Relaxed crystal structures

TmVO4 (I41/a), relaxed in r2SCAN:
{"group": "I4_1/a", "origin": 2, "cell": {"a": 4.972, "c": 10.996}, "sites": [["Tm", "4b", 0, 0.25, 0.625], ["V", "4a", 0, 0.25, 0.125], ["O", "16f", 0.1494, -0.006, 0.2062]]}

TmVO4 (I41/amd), relaxed in PBEsol:
{"group": "I4_1/amd", "origin": 2, "cell": {"a": 7.016, "c": 6.177}, "sites": [["Tm", "4a", 0, 0.75, 0.125], ["V", "4b", 0, 0.25, 0.375], ["O", "16h", 0, 0.0635, 0.1981]]}
